Relaxed structures from a DFT study of interstitial H in a stack of amorphous HfO2 between TiN(001) electrodes with 5.2 more O per nm²

They can include metastable forms and reference structures, such as a clean host or a free molecule. Learned potentials proposed many of the starting structures, and made any amorphous part.

A periodic cell (HHf53N65O118Ti65), relaxed in r2SCAN:
302
Lattice="10.79 0 0 0 10.79 0 0.7237 -0.3621 28.615" pbc="T T T"
Ti 10.073 3.13 0.044
N 2.082 10.213 0.016
Ti 4.33 10.681 0.019
N 3.882 1.912 0.122
N 9.67 5.208 0.079
N 2.995 6.07 0.108
N 7.195 6.879 0.119
Ti 2.463 8.162 0.053
N 8.842 9.37 0.119
N 6.336 0.254 0.201
N 10.454 1.089 0.223
N 7.977 2.723 0.22
N 1.349 3.542 0.192
N 5.531 4.406 0.178
N 0.504 7.712 0.157
N 4.756 8.575 0.161
Ti 6.375 0.278 2.234
N 8.409 0.652 2.219
Ti 10.44 1.038 2.238
N 1.767 1.488 2.18
Ti 3.89 1.921 2.221
N 5.928 2.317 2.21
Ti 7.966 2.711 2.231
N 10.067 3.146 2.196
Ti 1.372 3.541 2.25
N 3.438 3.983 2.173
Ti 5.526 4.372 2.227
N 7.599 4.805 2.188
Ti 9.665 5.234 2.242
N 0.94 5.636 2.188
Ti 3.001 6.053 2.219
N 5.104 6.483 2.193
Ti 7.213 6.883 2.218
N 9.243 7.299 2.184
Ti 0.476 7.744 2.218
N 2.586 8.147 2.154
Ti 4.701 8.565 2.181
N 6.768 8.963 2.202
Ti 8.858 9.383 2.219
N 0.093 9.796 2.241
Ti 2.109 10.221 2.203
N 4.249 10.63 2.163
N 7.252 6.829 4.25
N 4.593 8.61 4.238
Ti 1.765 1.487 4.314
N 3.845 1.907 4.334
Ti 10.069 3.142 4.318
N 1.36 3.568 4.348
Ti 3.445 3.965 4.306
N 5.509 4.398 4.333
Ti 7.593 4.784 4.333
N 9.663 5.222 4.327
Ti 0.936 5.642 4.318
N 3.024 6.056 4.316
N 0.523 7.721 4.334
Ti 2.587 8.15 4.31
N 8.817 9.38 4.345
N 2.177 10.219 4.312
Ti 4.248 10.643 4.29
N 6.338 0.238 4.355
Ti 8.406 0.671 4.372
N 10.48 1.073 4.354
Ti 5.929 2.31 4.356
N 7.998 2.728 4.352
Ti 5.103 6.493 4.354
Ti 9.26 7.304 4.353
Ti 6.734 8.953 4.36
Ti 10.895 9.802 4.379
H 5.916 7.731 5.377
Ti 1.366 3.553 6.442
Ti 5.508 4.338 6.44
Ti 9.675 5.202 6.434
Ti 2.993 6.015 6.42
Ti 7.168 6.911 6.406
Ti 0.525 7.729 6.442
Ti 4.695 8.575 6.416
Ti 2.212 10.243 6.438
N 4.265 10.626 6.433
Ti 6.311 0.253 6.491
N 8.414 0.67 6.511
Ti 10.498 1.108 6.463
N 1.776 1.501 6.483
Ti 3.841 1.905 6.47
N 5.921 2.307 6.499
Ti 8.006 2.71 6.465
N 10.076 3.152 6.47
N 3.43 3.963 6.469
N 7.584 4.809 6.469
N 0.937 5.638 6.471
N 5.048 6.383 6.507
N 9.239 7.317 6.489
N 2.608 8.137 6.462
Ti 8.792 9.417 6.473
N 10.905 9.809 6.505
N 6.781 9.039 6.59
N 10.526 1.102 8.529
N 3.825 1.913 8.509
N 7.99 2.742 8.518
N 5.55 4.348 8.525
N 9.638 5.238 8.479
N 2.99 6.019 8.459
Ti 5.107 6.422 8.534
N 7.181 6.877 8.455
N 0.542 7.754 8.546
N 4.645 8.551 8.517
N 2.212 10.233 8.5
N 6.321 0.248 8.599
N 1.378 3.57 8.556
Ti 2.652 8.138 8.623
N 8.806 9.392 8.569
Ti 7.627 4.823 8.691
Ti 0.956 5.628 8.731
Ti 9.197 7.347 8.66
Ti 10.938 9.838 8.667
Ti 8.425 0.666 8.842
Ti 1.765 1.521 8.849
Ti 5.938 2.306 8.831
Ti 6.67 8.943 8.784
Ti 10.067 3.158 8.89
Ti 3.416 3.969 8.871
Ti 4.228 -0.094 9.025
O 5.041 6.131 10.367
O 0.678 5.795 10.5
O 2.662 7.98 10.499
O 0.279 9.802 10.529
O 8.636 0.835 10.571
O 5.703 2.425 10.617
O 9.969 3.418 10.595
O 7.639 4.911 10.581
O 9.33 7.369 10.566
O 6.389 8.527 10.607
O 4.145 0.215 10.724
O 1.848 1.482 10.719
O 3.686 3.838 10.651
Hf 5.777 4.418 11.329
Hf 0.656 7.849 11.289
Hf 9.63 5.242 11.602
Hf 4.391 7.603 11.602
Hf 7.945 8.437 11.932
Hf 3.744 2.021 11.962
Hf 0.983 0.201 12.096
O 7.362 10.392 12.402
Hf 8.433 1.347 12.496
O 7.288 2.928 12.568
O 5.497 6.102 12.732
O 10.902 6.565 12.713
O 9.748 8.92 12.685
O 1.607 9.125 12.653
O 8.309 6.49 12.825
O 2.992 6.81 12.859
O 10.437 1.382 12.992
O 2.393 3.455 13.034
O 4.842 3.647 13.027
O 4.54 9.011 12.986
O 2.544 0.846 13.174
O 9.998 4.165 13.181
O 4.974 1.151 13.583
O 7.001 8.295 13.75
Hf 3.375 5.143 13.915
Hf 6.102 10.131 14.029
Hf 0.68 3.29 14.125
Hf 9.756 7.467 14.144
Hf 2.83 8.616 14.254
Hf 6.281 2.794 14.421
Hf 6.648 6.316 14.431
O 7.517 1.087 14.47
O 7.391 4.477 14.716
O 1.613 4.946 14.976
O 0.808 7.812 14.973
Hf 3.324 0.947 15.198
O 4.912 5.233 15.24
O 4.388 9.861 15.257
O 1.884 10.124 15.263
O 3.208 7.025 15.498
O 9.26 8.899 15.512
O 1.715 2.111 15.587
O 8.56 6.481 15.557
O 10.166 3.317 15.818
O 10.101 0.665 15.865
O 4.769 2.399 15.872
O 6.84 9.941 16.011
O 6.192 7.329 16.196
Hf 11.007 9.568 16.296
O 7.385 2.714 16.44
Hf 8.711 4.524 16.367
Hf 8.207 0.729 16.533
Hf 1.377 6.485 16.535
Hf 11.162 2.009 17.148
Hf 4.569 6.396 17.084
Hf 7.898 8.221 17.055
O 3.55 0.436 17.207
O 10.496 5.517 17.172
Hf 5.087 9.824 17.309
O 0.626 8.037 17.537
Hf 5.68 2.753 17.688
O 4.027 8.246 17.715
O 8.992 9.899 17.76
O 0.788 0.074 17.854
O 6.458 0.789 17.91
O 5.777 4.76 17.851
O 2.736 5.807 17.88
O 9.359 1.681 18.138
O 8.423 4.324 18.338
O 8.193 6.692 18.306
O 6.515 8.866 18.499
O 1.744 2.235 18.623
Hf 2.645 0.422 19.041
Hf 9.969 5.897 19.094
O 4.527 2.046 19.229
O 10.691 3.941 19.434
O 4.931 6.473 19.378
O 4.557 10.246 19.447
Hf 10.085 10.496 19.422
O 6.821 2.847 19.642
Hf 6.881 5.482 19.591
Hf 8.89 2.861 19.856
O 9.682 8.386 19.877
Hf 6.288 0.668 19.984
Hf 2.925 6.114 20.006
O 0.927 6.547 20
O 1.316 9.908 19.982
O 2.954 4.114 20.143
Hf 5.257 8.362 20.248
O 8.319 0.67 20.337
O 10.596 1.518 20.482
Hf 1.283 2.967 20.611
O 8.683 5.075 20.627
O 7.147 7.293 20.594
O 3.067 8.021 20.782
O 2.666 1.345 20.863
Hf 4.469 3.044 21.015
Hf 0.783 8.323 21.079
O 5.672 4.657 21.329
O 6.434 9.763 21.264
Hf 8.493 8.474 21.61
O 10.161 9.907 21.582
O 5.533 1.443 21.745
O 8.912 2.89 21.966
O 0.594 4.313 22.036
O 2.993 5.914 22.137
O 9.886 7.145 22.132
O 5.226 7.422 22.156
Hf 9.581 0.972 22.359
O 3.886 9.995 22.415
O 3.037 2.999 22.555
Hf 9.442 4.994 22.652
Hf 2.732 0.819 22.866
O 0.707 1.412 22.997
O 1.409 8.37 23.023
O 8.144 10.318 22.96
Hf 5.818 -0.149 23.147
Hf 3.479 7.86 23.065
Hf 5.876 5.618 23.157
O 7.738 5.991 23.192
Hf 2.016 4.734 23.459
O 4.237 1.158 24.211
O 6.421 3.78 24.249
O 10.894 5.741 24.184
O 6.829 1.138 24.4
O 9.301 3.886 24.41
O 3.944 4.514 24.403
O 9.447 1.183 24.529
O 6.561 9.211 24.452
O 1.864 -0.038 24.567
O 2.413 6.611 24.612
O 4.966 6.804 24.571
O 9.646 8.832 24.598
Hf 11.219 7.717 24.748
O 4.011 9.075 24.689
O 1.224 3.358 24.847
Hf 4.878 2.832 25.102
Hf 8.303 10.174 25.115
Hf 11.404 1.466 25.208
Hf 7.927 2.63 25.24
Hf 10.501 4.614 25.947
Hf 5.574 8.273 25.945
Hf 3.668 5.778 26.065
Hf 2.944 9.933 26.104
O 1.22 8.832 26.356
O 6.239 2.532 26.567
O 10.17 6.667 26.563
O 10.229 -0.205 26.736
O 8.075 0.984 26.737
O 2.257 1.055 26.741
O 8.485 4.215 26.728
O 7.503 8.808 26.72
O 10.634 2.672 26.796
O 4.03 3.779 26.76
O 1.691 5.246 26.754
O 5.686 6.251 26.793
O 3.586 7.8 26.817
O 4.938 10.148 26.786
Ti 11.341 9.557 28.037
Ti 9.122 0.394 28.216
Ti 6.72 1.91 28.235
Ti 10.003 6.876 28.365
Ti 8.286 4.429 28.514
Ti 7.53 8.617 28.538
Ti 2.442 1.15 28.579
Ti 4.176 3.578 28.603
Ti 1.672 5.235 28.591
Ti 5.874 6.107 28.583
